Relaxed structures from a DFT study of Fe on Al's site at the threading edge (a-type) dislocation in AlN (P63mc)

They can include metastable forms and reference structures, such as a clean host or a free molecule. Learned potentials proposed many of the starting structures, and made any amorphous part.

The defect in the dipole's cell (Al339FeN340, charge -2, net moment 3 μB), relaxed in r2SCAN:
680
Lattice="26.4386 0 -0.0002 1.6211 26.9622 -0.0001 0 0 9.9566" pbc="T T T"
Al 23.6 19.103 0.015
N 8.989 9.057 1.825
N 22.208 16.215 1.835
N 18.897 0.213 1.893
N 22.173 0.167 1.891
N 25.473 0.252 1.896
N 2.361 0.414 1.895
N 15.592 0.369 1.892
N 5.686 0.584 1.897
N 12.276 0.557 1.895
N 8.982 0.655 1.897
N 20.559 2.83 1.892
N 23.798 2.836 1.894
N 0.631 2.931 1.897
N 17.31 2.913 1.894
N 3.948 3.094 1.898
N 14.015 3.078 1.897
N 7.311 3.298 1.901
N 10.663 3.291 1.9
N 19.001 5.525 1.893
N 22.183 5.484 1.892
N 25.373 5.521 1.895
N 2.16 5.642 1.9
N 15.795 5.646 1.898
N 5.455 5.855 1.908
N 12.515 5.857 1.907
N 8.986 6.246 1.934
N 20.66 8.191 1.885
N 23.725 8.183 1.886
N 17.616 8.292 1.885
N 26.78 8.272 1.887
N 3.341 8.457 1.884
N 14.63 8.475 1.883
N 6.216 8.743 1.861
N 11.761 8.75 1.86
N 22.197 10.882 1.878
N 25.184 10.934 1.879
N 19.217 10.962 1.877
N 1.693 11.115 1.882
N 16.279 11.152 1.88
N 4.596 11.365 1.876
N 13.377 11.384 1.875
N 7.491 11.616 1.862
N 10.484 11.621 1.861
N 20.726 13.613 1.866
N 23.678 13.586 1.869
N 17.818 13.83 1.875
N 26.598 13.772 1.878
N 3.066 14.018 1.88
N 14.907 14.051 1.876
N 5.993 14.232 1.875
N 11.98 14.245 1.873
N 8.987 14.309 1.872
N 25.081 16.404 1.871
N 19.348 16.494 1.866
N 1.532 16.675 1.878
N 16.441 16.726 1.871
N 4.475 16.875 1.878
N 13.495 16.899 1.875
N 7.475 16.98 1.878
N 10.496 16.987 1.877
N 23.524 19.037 1.902
N 20.95 19.153 1.863
N 26.329 19.319 1.874
N 18.071 19.388 1.856
N 2.859 19.506 1.877
N 15.096 19.546 1.872
N 5.903 19.625 1.882
N 12.055 19.645 1.879
N 8.98 19.673 1.881
N 20.211 21.922 1.876
N 27.337 22.029 1.898
N 16.962 22.111 1.882
N 4.164 22.202 1.89
N 7.375 22.302 1.888
N 10.563 22.321 1.886
N 13.75 22.256 1.884
N 22.135 24.457 1.893
N 25.487 24.519 1.897
N 18.786 24.632 1.887
N 2.398 24.707 1.891
N 15.479 24.813 1.887
N 5.702 24.87 1.892
N 12.213 24.939 1.89
N 8.966 24.958 1.892
N 23.932 21.767 2.061
Al 22.198 17.944 2.45
Al 19.451 18.308 2.447
Al 22.389 20.599 2.388
Al 18.573 21.149 2.428
Al 25.703 21.056 2.447
Al 23.822 23.578 2.44
Al 20.433 23.662 2.435
Al 18.923 2.008 2.471
Al 22.176 1.962 2.47
Al 25.446 2.043 2.474
Al 2.315 2.202 2.475
Al 15.637 2.161 2.472
Al 5.655 2.385 2.475
Al 12.313 2.36 2.473
Al 8.986 2.468 2.474
Al 20.584 4.622 2.476
Al 23.783 4.627 2.477
Al 0.568 4.719 2.48
Al 17.375 4.705 2.477
Al 3.842 4.88 2.483
Al 14.121 4.867 2.48
Al 7.204 5.088 2.501
Al 10.771 5.082 2.501
Al 19.106 7.319 2.482
Al 22.19 7.277 2.481
Al 25.28 7.315 2.483
Al 1.909 7.431 2.486
Al 16.054 7.438 2.484
Al 4.908 7.62 2.488
Al 13.068 7.624 2.486
Al 7.734 7.926 2.494
Al 10.245 7.927 2.494
Al 20.686 9.983 2.481
Al 23.705 9.975 2.482
Al 17.694 10.089 2.481
Al 26.709 10.067 2.484
Al 3.225 10.256 2.483
Al 14.751 10.277 2.48
Al 6.126 10.52 2.479
Al 11.852 10.528 2.477
Al 8.989 10.757 2.476
Al 22.197 12.664 2.478
Al 25.183 12.72 2.481
Al 19.221 12.751 2.477
Al 1.679 12.914 2.481
Al 16.3 12.955 2.476
Al 4.589 13.157 2.48
Al 13.388 13.176 2.477
Al 7.506 13.37 2.481
Al 10.47 13.374 2.48
Al 20.717 15.385 2.469
Al 23.685 15.355 2.476
Al 17.833 15.635 2.47
Al 26.594 15.567 2.479
Al 3.055 15.818 2.478
Al 14.922 15.851 2.473
Al 5.996 16.011 2.48
Al 11.976 16.023 2.478
Al 8.986 16.082 2.479
Al 25 18.19 2.476
Al 1.422 18.48 2.472
Al 16.548 18.53 2.463
Al 4.405 18.665 2.476
Al 13.555 18.688 2.471
Al 7.45 18.764 2.476
Al 10.512 18.771 2.475
Al 2.573 21.28 2.462
Al 15.325 21.328 2.457
Al 5.79 21.409 2.47
Al 12.142 21.432 2.467
Al 8.972 21.46 2.471
Al 27.193 23.808 2.458
Al 17.103 23.894 2.452
Al 4.077 23.985 2.467
Al 13.823 24.045 2.464
Al 7.348 24.09 2.47
Al 10.585 24.112 2.469
Al 22.151 26.265 2.457
Al 25.451 26.316 2.462
Al 18.843 26.415 2.463
Al 2.343 26.492 2.47
Al 15.527 26.606 2.466
Al 5.67 26.66 2.471
Al 12.234 26.738 2.469
Al 8.965 26.756 2.471
N 7.703 7.837 4.347
N 10.276 7.837 4.347
N 8.989 10.727 4.334
N 20.702 15.346 4.349
N 22.203 17.884 4.31
N 19.427 18.248 4.331
N 25.003 18.154 4.349
N 18.919 2.039 4.382
N 22.179 1.998 4.382
N 25.452 2.079 4.383
N 2.321 2.236 4.386
N 15.632 2.188 4.384
N 5.662 2.416 4.391
N 12.305 2.388 4.389
N 8.986 2.493 4.39
N 20.584 4.64 4.381
N 23.784 4.647 4.381
N 0.568 4.741 4.384
N 17.377 4.723 4.382
N 3.84 4.904 4.389
N 14.123 4.886 4.388
N 7.223 5.122 4.396
N 10.752 5.116 4.395
N 19.11 7.317 4.374
N 22.19 7.278 4.375
N 25.277 7.316 4.375
N 1.897 7.425 4.374
N 16.067 7.427 4.372
N 4.878 7.596 4.368
N 13.099 7.597 4.367
N 20.683 9.969 4.369
N 23.707 9.962 4.37
N 17.686 10.07 4.369
N 26.716 10.051 4.371
N 3.232 10.235 4.371
N 14.744 10.253 4.369
N 6.131 10.491 4.36
N 11.848 10.497 4.359
N 22.195 12.641 4.363
N 19.205 12.723 4.363
N 25.196 12.696 4.366
N 1.696 12.89 4.37
N 16.283 12.928 4.366
N 4.606 13.132 4.367
N 13.373 13.151 4.365
N 7.515 13.348 4.357
N 10.463 13.352 4.356
N 23.695 15.318 4.353
N 26.608 15.54 4.364
N 17.814 15.6 4.358
N 3.07 15.793 4.369
N 14.907 15.826 4.364
N 6.007 15.994 4.366
N 11.967 16.006 4.364
N 8.987 16.069 4.365
N 1.427 18.454 4.364
N 16.54 18.505 4.359
N 4.41 18.654 4.371
N 13.55 18.677 4.367
N 7.452 18.759 4.371
N 10.51 18.766 4.37
N 22.144 20.705 4.415
N 18.575 21.134 4.371
N 25.74 21.06 4.404
N 2.582 21.288 4.379
N 15.328 21.331 4.373
N 5.794 21.418 4.378
N 12.143 21.438 4.375
N 8.974 21.468 4.377
N 20.448 23.707 4.367
N 23.829 23.67 4.391
N 27.208 23.848 4.376
N 17.096 23.919 4.371
N 4.087 24.013 4.38
N 7.353 24.112 4.38
N 10.585 24.13 4.379
N 13.819 24.065 4.376
N 22.15 26.316 4.379
N 18.839 26.442 4.381
N 25.462 26.368 4.379
N 2.354 26.531 4.383
N 15.518 26.635 4.381
N 5.679 26.693 4.384
N 8.968 26.782 4.384
N 12.23 26.762 4.383
Al 5.439 5.862 4.943
Al 12.532 5.86 4.941
Al 8.986 6.299 4.864
Al 8.989 8.998 4.946
Al 20.976 19.07 4.94
Al 20.34 21.896 4.92
Al 17.006 22.117 4.947
Al 18.816 24.621 4.947
Al 18.904 0.224 4.955
Al 22.175 0.183 4.957
Al 25.468 0.273 4.959
Al 2.355 0.438 4.961
Al 15.602 0.379 4.956
Al 5.685 0.605 4.959
Al 12.28 0.572 4.956
Al 8.983 0.671 4.957
Al 20.561 2.841 4.96
Al 23.797 2.85 4.961
Al 17.315 2.925 4.959
Al 0.627 2.95 4.962
Al 3.943 3.117 4.96
Al 14.021 3.093 4.958
Al 7.31 3.321 4.953
Al 10.665 3.312 4.952
Al 19.008 5.53 4.962
Al 22.184 5.49 4.963
Al 25.367 5.531 4.963
Al 15.809 5.65 4.958
Al 2.147 5.651 4.96
Al 20.661 8.188 4.968
Al 23.724 8.182 4.968
Al 17.621 8.283 4.967
Al 26.775 8.268 4.969
Al 3.332 8.444 4.969
Al 14.639 8.457 4.967
Al 6.219 8.709 4.96
Al 11.758 8.713 4.959
Al 22.197 10.875 4.97
Al 25.189 10.927 4.972
Al 19.211 10.95 4.969
Al 1.699 11.103 4.97
Al 16.273 11.134 4.966
Al 4.606 11.346 4.968
Al 13.368 11.362 4.966
Al 7.501 11.589 4.966
Al 10.474 11.593 4.965
Al 20.72 13.601 4.969
Al 23.683 13.577 4.972
Al 17.809 13.814 4.962
Al 26.606 13.764 4.97
Al 3.076 14.003 4.969
Al 14.897 14.033 4.964
Al 6.003 14.216 4.969
Al 11.97 14.228 4.967
Al 8.987 14.296 4.967
Al 22.206 16.205 4.976
Al 25.076 16.398 4.972
Al 19.349 16.474 4.953
Al 1.529 16.666 4.968
Al 16.443 16.711 4.96
Al 4.474 16.865 4.97
Al 13.493 16.886 4.966
Al 7.474 16.973 4.969
Al 10.494 16.98 4.967
Al 23.487 18.975 4.999
Al 26.289 19.302 4.973
Al 18.114 19.364 4.957
Al 2.832 19.5 4.97
Al 15.117 19.538 4.961
Al 5.892 19.625 4.968
Al 12.062 19.644 4.965
Al 8.979 19.675 4.967
Al 23.942 21.853 4.979
Al 27.316 22.05 4.96
Al 4.148 22.215 4.962
Al 7.37 22.314 4.963
Al 10.568 22.331 4.961
Al 13.768 22.264 4.957
Al 22.152 24.483 4.952
Al 25.481 24.549 4.96
Al 2.384 24.728 4.96
Al 15.493 24.823 4.953
Al 5.696 24.889 4.961
Al 8.966 24.974 4.96
Al 12.218 24.952 4.957
N 6.216 8.743 6.839
N 11.761 8.749 6.838
N 8.989 9.057 6.803
N 7.491 11.616 6.84
N 10.484 11.621 6.84
N 20.728 13.619 6.847
N 23.677 13.594 6.848
N 22.207 16.244 6.836
N 25.08 16.414 6.845
N 19.342 16.486 6.838
N 16.44 16.724 6.85
N 20.913 19.12 6.796
N 23.53 19.078 6.819
N 26.337 19.313 6.84
N 18.071 19.38 6.838
N 15.096 19.546 6.85
N 20.311 21.876 6.815
N 16.979 22.108 6.85
N 18.899 0.21 6.868
N 22.176 0.167 6.873
N 25.476 0.258 6.872
N 2.362 0.416 6.873
N 15.596 0.361 6.87
N 5.687 0.585 6.875
N 12.277 0.555 6.873
N 8.982 0.655 6.876
N 20.559 2.83 6.871
N 23.798 2.837 6.872
N 0.632 2.933 6.874
N 17.31 2.912 6.872
N 3.948 3.095 6.876
N 14.017 3.075 6.875
N 7.311 3.298 6.879
N 10.664 3.29 6.878
N 19.001 5.525 6.872
N 22.183 5.484 6.871
N 25.373 5.522 6.873
N 2.16 5.642 6.878
N 15.795 5.645 6.877
N 5.455 5.856 6.886
N 12.516 5.856 6.885
N 8.986 6.246 6.912
N 20.66 8.192 6.864
N 23.725 8.184 6.865
N 17.617 8.292 6.864
N 26.779 8.273 6.866
N 3.341 8.457 6.862
N 14.63 8.474 6.861
N 22.197 10.884 6.856
N 25.183 10.937 6.858
N 19.217 10.963 6.857
N 1.692 11.117 6.86
N 16.279 11.151 6.858
N 4.596 11.365 6.855
N 13.377 11.383 6.853
N 17.817 13.828 6.852
N 26.597 13.776 6.855
N 3.066 14.018 6.858
N 14.907 14.05 6.854
N 5.993 14.232 6.853
N 11.981 14.245 6.851
N 8.987 14.309 6.851
N 1.533 16.675 6.855
N 4.475 16.875 6.857
N 13.495 16.899 6.853
N 7.475 16.98 6.856
N 10.496 16.987 6.855
N 2.86 19.506 6.855
N 5.903 19.625 6.859
N 12.055 19.646 6.857
N 8.98 19.673 6.859
N 23.966 21.841 6.878
N 27.352 22.038 6.854
N 4.166 22.202 6.864
N 7.376 22.302 6.865
N 10.565 22.321 6.864
N 13.755 22.255 6.86
N 22.133 24.464 6.861
N 25.51 24.538 6.868
N 18.799 24.606 6.86
N 2.402 24.71 6.869
N 15.483 24.809 6.864
N 5.703 24.87 6.869
N 12.214 24.938 6.868
N 8.967 24.958 6.87
Al 15.639 2.157 7.45
Al 17.83 15.629 7.449
Al 22.226 18.001 7.449
Al 19.435 18.283 7.442
Al 16.542 18.527 7.445
Al 13.554 18.689 7.45
Al 21.923 20.713 7.405
Al 18.569 21.136 7.414
Al 25.742 21.052 7.427
Al 2.578 21.282 7.443
Al 15.329 21.327 7.435
Al 5.792 21.409 7.447
Al 12.144 21.432 7.445
Al 8.973 21.46 7.448
Al 20.45 23.661 7.428
Al 27.202 23.81 7.446
Al 17.104 23.89 7.435
Al 4.08 23.985 7.446
Al 13.824 24.044 7.442
Al 7.349 24.09 7.448
Al 10.586 24.112 7.447
Al 18.848 26.404 7.441
Al 2.345 26.494 7.449
Al 15.528 26.603 7.444
Al 5.671 26.661 7.449
Al 12.235 26.737 7.447
Al 8.966 26.756 7.449
Al 18.922 2.006 7.45
Al 22.177 1.964 7.452
Al 25.448 2.046 7.454
Al 2.316 2.203 7.454
Al 5.655 2.385 7.454
Al 12.313 2.358 7.451
Al 8.986 2.468 7.452
Al 20.583 4.622 7.456
Al 23.783 4.628 7.456
Al 0.569 4.721 7.458
Al 17.375 4.705 7.456
Al 3.842 4.88 7.461
Al 14.121 4.865 7.458
Al 7.204 5.088 7.479
Al 10.772 5.081 7.479
Al 19.106 7.32 7.46
Al 22.19 7.277 7.46
Al 25.28 7.316 7.462
Al 1.909 7.432 7.465
Al 16.054 7.438 7.462
Al 4.908 7.62 7.466
Al 13.068 7.623 7.465
Al 7.734 7.926 7.472
Al 10.245 7.926 7.472
Al 20.687 9.984 7.46
Al 23.705 9.976 7.461
Al 17.694 10.09 7.46
Al 26.708 10.069 7.462
Al 3.225 10.256 7.461
Al 14.75 10.276 7.458
Al 6.125 10.52 7.457
Al 11.852 10.527 7.455
Al 8.989 10.757 7.455
Al 22.197 12.668 7.457
Al 25.181 12.724 7.46
Al 19.222 12.753 7.456
Al 1.678 12.916 7.459
Al 16.3 12.954 7.454
Al 4.589 13.157 7.458
Al 13.388 13.176 7.455
Al 7.506 13.37 7.46
Al 10.47 13.374 7.459
Al 20.718 15.396 7.454
Al 23.687 15.366 7.458
Al 26.592 15.572 7.458
Al 3.055 15.817 7.458
Al 14.921 15.85 7.452
Al 5.997 16.011 7.459
Al 11.976 16.023 7.456
Al 8.986 16.082 7.458
Al 24.991 18.21 7.458
Al 1.424 18.477 7.456
Al 4.406 18.665 7.455
Al 7.45 18.764 7.454
Al 10.512 18.771 7.453
Al 23.837 23.618 7.471
Al 22.151 26.267 7.451
Al 25.46 26.323 7.455
N 4.878 7.596 9.346
N 13.099 7.598 9.345
N 7.703 7.837 9.325
N 10.276 7.837 9.325
N 20.683 9.972 9.348
N 23.707 9.963 9.349
N 17.688 10.073 9.348
N 26.715 10.051 9.349
N 3.233 10.233 9.349
N 14.745 10.253 9.347
N 6.132 10.49 9.338
N 11.848 10.498 9.337
N 8.989 10.726 9.312
N 22.196 12.646 9.341
N 19.211 12.732 9.341
N 25.194 12.697 9.344
N 1.699 12.885 9.348
N 16.285 12.928 9.345
N 4.608 13.13 9.346
N 13.374 13.151 9.343
N 7.516 13.347 9.335
N 10.463 13.352 9.335
N 23.698 15.327 9.33
N 20.716 15.372 9.328
N 26.62 15.526 9.343
N 17.818 15.601 9.338
N 3.079 15.786 9.347
N 14.908 15.825 9.343
N 6.011 15.993 9.345
N 11.968 16.006 9.343
N 8.988 16.068 9.343
N 22.261 17.975 9.31
N 25.056 18.123 9.329
N 19.435 18.249 9.322
N 1.464 18.437 9.345
N 16.536 18.504 9.337
N 4.424 18.652 9.349
N 13.549 18.677 9.345
N 7.457 18.759 9.349
N 10.511 18.766 9.348
N 21.667 20.782 9.304
N 25.921 21.019 9.319
N 18.509 21.149 9.335
N 15.312 21.333 9.349
N 20.419 23.723 9.344
N 23.817 23.763 9.343
N 18.914 2.043 9.361
N 22.179 1.996 9.362
N 25.455 2.081 9.363
N 2.322 2.238 9.364
N 15.63 2.191 9.362
N 5.662 2.416 9.369
N 12.304 2.39 9.367
N 8.985 2.494 9.368
N 20.584 4.64 9.359
N 23.784 4.647 9.36
N 0.568 4.742 9.362
N 17.376 4.724 9.361
N 3.84 4.904 9.367
N 14.122 4.888 9.366
N 7.223 5.122 9.374
N 10.752 5.116 9.373
N 19.11 7.318 9.352
N 22.19 7.278 9.353
N 25.277 7.316 9.353
N 1.897 7.425 9.352
N 16.068 7.429 9.351
N 2.616 21.292 9.36
N 5.804 21.42 9.356
N 12.14 21.439 9.353
N 8.976 21.468 9.355
N 17.085 23.925 9.351
N 27.217 23.851 9.361
N 4.092 24.016 9.359
N 7.355 24.113 9.359
N 10.584 24.131 9.357
N 13.815 24.067 9.354
N 22.133 26.328 9.364
N 18.831 26.449 9.355
N 25.473 26.374 9.367
N 2.358 26.535 9.361
N 15.515 26.638 9.359
N 5.68 26.695 9.363
N 8.969 26.783 9.362
N 12.229 26.764 9.361
Al 8.986 6.299 9.842
Fe 23.97 21.568 9.79
Al 18.898 0.226 9.933
Al 22.173 0.172 9.93
Al 25.469 0.272 9.938
Al 2.357 0.439 9.939
Al 15.599 0.382 9.933
Al 5.685 0.606 9.938
Al 12.279 0.574 9.934
Al 8.983 0.672 9.936
Al 20.56 2.838 9.938
Al 23.797 2.847 9.939
Al 17.313 2.927 9.937
Al 0.627 2.951 9.94
Al 3.944 3.117 9.938
Al 14.02 3.094 9.935
Al 7.31 3.321 9.932
Al 10.665 3.313 9.93
Al 19.008 5.53 9.94
Al 22.183 5.489 9.941
Al 25.367 5.53 9.941
Al 2.147 5.652 9.938
Al 15.809 5.651 9.936
Al 5.439 5.862 9.921
Al 12.532 5.861 9.919
Al 20.661 8.19 9.946
Al 23.723 8.183 9.946
Al 17.622 8.285 9.945
Al 26.775 8.268 9.947
Al 3.333 8.443 9.948
Al 14.639 8.458 9.945
Al 6.219 8.709 9.938
Al 11.758 8.714 9.937
Al 8.989 8.998 9.924
Al 22.197 10.879 9.948
Al 25.188 10.928 9.949
Al 19.214 10.956 9.946
Al 1.7 11.1 9.949
Al 16.273 11.135 9.945
Al 4.607 11.345 9.946
Al 13.368 11.362 9.944
Al 7.502 11.589 9.944
Al 10.474 11.593 9.943
Al 20.727 13.618 9.945
Al 23.682 13.586 9.949
Al 17.811 13.816 9.942
Al 26.609 13.757 9.948
Al 3.078 14 9.947
Al 14.898 14.032 9.943
Al 6.004 14.216 9.947
Al 11.971 14.228 9.945
Al 8.987 14.296 9.945
Al 22.224 16.261 9.931
Al 25.09 16.392 9.948
Al 19.352 16.483 9.938
Al 1.537 16.658 9.945
Al 16.445 16.711 9.938
Al 4.478 16.864 9.947
Al 13.494 16.886 9.944
Al 7.476 16.973 9.947
Al 10.495 16.98 9.946
Al 20.977 19.13 9.941
Al 26.328 19.297 9.938
Al 18.11 19.375 9.928
Al 2.85 19.502 9.945
Al 15.115 19.54 9.939
Al 5.899 19.626 9.947
Al 12.062 19.644 9.943
Al 8.981 19.675 9.945
Al 27.347 22.049 9.94
Al 16.984 22.12 9.93
Al 4.162 22.219 9.942
Al 7.374 22.315 9.942
Al 10.567 22.332 9.94
Al 13.761 22.266 9.936
Al 22.161 24.466 9.923
Al 25.45 24.526 9.93
Al 18.81 24.628 9.929
Al 2.385 24.731 9.937
Al 15.489 24.828 9.932
Al 5.698 24.892 9.939
Al 8.967 24.975 9.938
Al 12.217 24.954 9.936
Al 20.283 21.899 9.954
